Relaxed point defects in HfSn4O10 (Cmmm)

Each is one defect in a periodic cell, named by the atoms that it adds and removes. Nearby atoms may have rearranged, and its site needn't be the most stable one. Unless it was free, the lattice is the bulk crystal's, which may come from another functional.

Sn in place of one O atom (Hf8O79Sn33, charge +6), loosely relaxed in r2SCAN:
120
Lattice="-6.7578 0 6.4065 6.7578 0 6.4065 -3.3789 16.8975 0" pbc="T T T"
O -1.09 0.001 1.599
Sn -1.207 2.008 1.6
O -2.169 3.712 1.6
O -1.462 6.722 1.599
O -2.123 10.129 1.6
Sn -3.306 13.451 1.6
O -1.237 13.588 1.6
O -1.852 16.878 1.6
O -2.966 1.412 3.02
O 0.125 2.046 3.12
Sn -3.497 3.468 3.186
O 0.064 4.77 3.173
O -3.603 5.487 3.23
O -3.45 8.085 3.181
O -0.112 8.864 3.197
Sn -3.435 10.154 3.199
O -0.012 11.46 3.212
O -3.347 12.187 3.21
Sn 0.069 13.507 3.214
O -3.255 14.793 3.206
Sn -0.286 6.89 3.267
O 0.135 15.619 3.274
Hf -3.004 16.751 3.278
O -1.964 3.505 4.617
O -1.089 0.027 4.744
O 2.149 3.247 4.744
Sn 0.094 3.374 4.724
Hf -3.122 0.002 4.771
Hf 3.636 0.003 4.835
O -5.614 6.782 4.846
Sn -3.588 6.846 4.754
O 1.144 6.779 4.759
O -4.748 10.101 4.809
O -2.131 10.089 4.816
O 2.009 10.102 4.798
Sn -6.82 10.16 4.787
Sn -0.062 10.16 4.818
O -5.374 13.487 4.798
Sn -3.312 13.467 4.82
O -1.248 13.536 4.812
O 1.384 13.486 4.809
O 1.548 0.108 4.894
O -4.608 3.246 4.862
O -1.529 6.634 4.874
Sn 3.169 6.846 4.853
Sn -3.043 3.285 6.244
Sn -7.044 6.89 6.338
O -6.622 15.619 6.332
Hf -9.762 16.751 6.329
Hf 0.128 0 6.407
O -3.223 1.326 6.435
O -0.058 2.111 6.367
Sn 3.261 3.468 6.42
O -0.019 4.678 6.361
O -6.694 4.773 6.431
O 3.155 5.487 6.377
Sn -0.094 6.75 6.404
O -3.495 8.009 6.383
O 3.308 8.085 6.425
O -0.095 8.783 6.39
O -6.871 8.863 6.408
Sn -3.441 10.168 6.406
Sn 3.323 10.154 6.407
O -0.05 11.419 6.436
O -6.77 11.46 6.394
O -3.331 12.205 6.439
O 3.412 12.187 6.396
Sn -6.69 13.507 6.392
Sn 0.07 13.463 6.401
O 3.503 14.794 6.4
O -3.3 14.855 6.386
O 0.151 15.579 6.354
O -6.629 2.05 6.491
O 3.79 1.412 6.587
O -3.823 5.169 6.671
O -1.152 0.024 8.007
O 1.467 0.086 8.007
O 2.006 3.311 8.007
O -2.087 3.424 8.006
Sn -0.003 3.4 8.006
Sn -5.49 4.749 8.005
O -1.413 6.596 8.007
O 1.187 6.743 8.006
O -5.589 6.765 8.006
Sn 3.224 6.802 8.006
Sn -3.379 6.888 8.007
O -2.142 9.988 8.006
O -4.751 10.074 8.007
Sn -0.058 10.08 8.006
O 2.008 10.113 8.006
Sn -6.826 10.201 8.006
Sn -3.315 13.543 8.007
O -5.389 13.597 8.006
O 1.383 13.552 8.006
O -1.235 13.655 8.006
Hf 0.048 16.666 8.006
Hf -6.555 16.784 8.007
O -3.823 5.169 9.34
Hf 0.128 0 9.608
O -3.224 1.326 9.577
O -0.057 2.111 9.645
Sn -0.093 6.75 9.608
O -3.496 8.009 9.63
O -0.095 8.784 9.622
Sn -3.441 10.168 9.608
O -0.05 11.419 9.577
O -3.331 12.205 9.573
Sn 0.07 13.463 9.611
O -3.301 14.855 9.628
O -0.019 4.677 9.651
O 0.151 15.578 9.658
Sn -3.044 3.285 9.769
O 1.548 0.109 11.12
O -1.53 6.634 11.137
O -2.131 10.089 11.197
Sn -3.311 13.467 11.193
O -1.247 13.536 11.2
O -1.089 0.031 11.27
Sn 0.094 3.374 11.289
O -1.965 3.503 11.395

Sn in place of one O atom (Hf8O79Sn33, charge +5, atomic moments summing to 0.8 μB), loosely relaxed in r2SCAN:
120
Lattice="-6.7578 0 6.4065 6.7578 0 6.4065 -3.3789 16.8975 0" pbc="T T T"
Sn -1.232 1.99 1.599
O -2.182 3.695 1.6
O -1.436 6.744 1.6
O -2.11 10.117 1.6
Sn -3.313 13.44 1.6
O -1.245 13.585 1.599
O -4.497 16.878 1.6
O -1.879 16.885 1.6
O -2.998 1.4 3.021
O 0.063 2.016 3.145
Sn -3.513 3.467 3.191
O 0.059 4.765 3.192
O -3.577 5.481 3.221
O -3.442 8.069 3.211
O -0.077 8.851 3.192
Sn -3.422 10.134 3.203
O -0.011 11.46 3.208
O -3.35 12.178 3.208
Sn 0.063 13.509 3.21
O -3.266 14.784 3.205
Sn -0.231 6.863 3.257
O 0.112 15.627 3.266
Hf -3.03 16.746 3.28
O -2.004 3.472 4.643
O 2.111 3.26 4.743
Sn 0.05 3.379 4.73
Hf -3.142 0.018 4.777
O -1.111 0.001 4.752
Hf 3.615 0.019 4.828
O -5.585 6.785 4.836
Sn -3.548 6.793 4.797
O 1.173 6.785 4.77
Sn 3.21 6.793 4.81
O -4.735 10.13 4.809
O -2.112 10.108 4.812
O 2.023 10.13 4.798
Sn -6.803 10.152 4.793
Sn -0.045 10.152 4.813
O -5.38 13.496 4.801
Sn -3.317 13.458 4.819
O -1.253 13.534 4.807
O 1.378 13.496 4.804
O 1.526 0.104 4.89
O -4.647 3.261 4.863
O -1.486 6.655 4.862
Sn -3.117 3.333 6.27
Sn -6.989 6.863 6.35
O -6.645 15.627 6.34
O 0.131 15.578 6.345
Hf -9.788 16.746 6.325
Hf 0.11 0 6.408
O -3.236 1.345 6.432
O -0.063 2.103 6.372
Sn 3.245 3.467 6.416
O -0.019 4.678 6.367
O -6.699 4.765 6.415
O 3.18 5.48 6.386
Sn -0.074 6.756 6.403
O -3.482 8.045 6.39
O 3.316 8.069 6.396
O -0.075 8.795 6.391
O -6.834 8.851 6.414
Sn 3.336 10.134 6.404
Sn -3.426 10.158 6.406
O -0.035 11.426 6.432
O -6.769 11.46 6.398
O -3.33 12.203 6.439
O 3.408 12.179 6.398
Sn -6.695 13.509 6.395
Sn 0.064 13.464 6.397
O 3.492 14.784 6.4
O -3.303 14.85 6.386
O -6.695 2.015 6.461
O -3.676 5.321 6.543
O 3.759 1.399 6.585
O -1.172 0.014 8.006
O 1.449 0.072 8.007
O 1.992 3.297 8.007
Sn -0.022 3.404 8.006
O -2.104 3.45 8.006
Sn -5.484 4.59 8.007
O -1.386 6.648 8.007
O -5.554 6.658 8.007
O 1.21 6.747 8.007
Sn 3.251 6.812 8.007
Sn -3.37 6.892 8.007
O -2.121 10.026 8.007
O -4.737 10.097 8.007
Sn -0.043 10.087 8.007
O 2.024 10.107 8.007
Sn -6.809 10.186 8.006
Sn -3.319 13.54 8.006
O -5.392 13.598 8.006
O 1.376 13.563 8.006
O -1.238 13.656 8.006
Hf 0.029 16.654 8.006
Hf -6.58 16.816 8.006
O -3.675 5.322 9.471
Hf 0.11 0 9.605
O -3.237 1.346 9.58
O -0.063 2.103 9.64
O -0.019 4.678 9.646
Sn -0.074 6.755 9.61
O -3.482 8.044 9.624
O -0.075 8.795 9.622
Sn -3.426 10.158 9.608
O -0.035 11.426 9.581
O -3.33 12.203 9.573
Sn 0.064 13.464 9.615
O -3.303 14.85 9.627
Sn -3.117 3.333 9.743
O 0.13 15.578 9.667
O 1.526 0.104 11.123
O -1.486 6.655 11.152
O -2.112 10.108 11.201
Sn -3.317 13.457 11.193
O -1.253 13.534 11.204
O -1.112 0.001 11.261
Sn 0.05 3.379 11.283
O -2.004 3.472 11.37
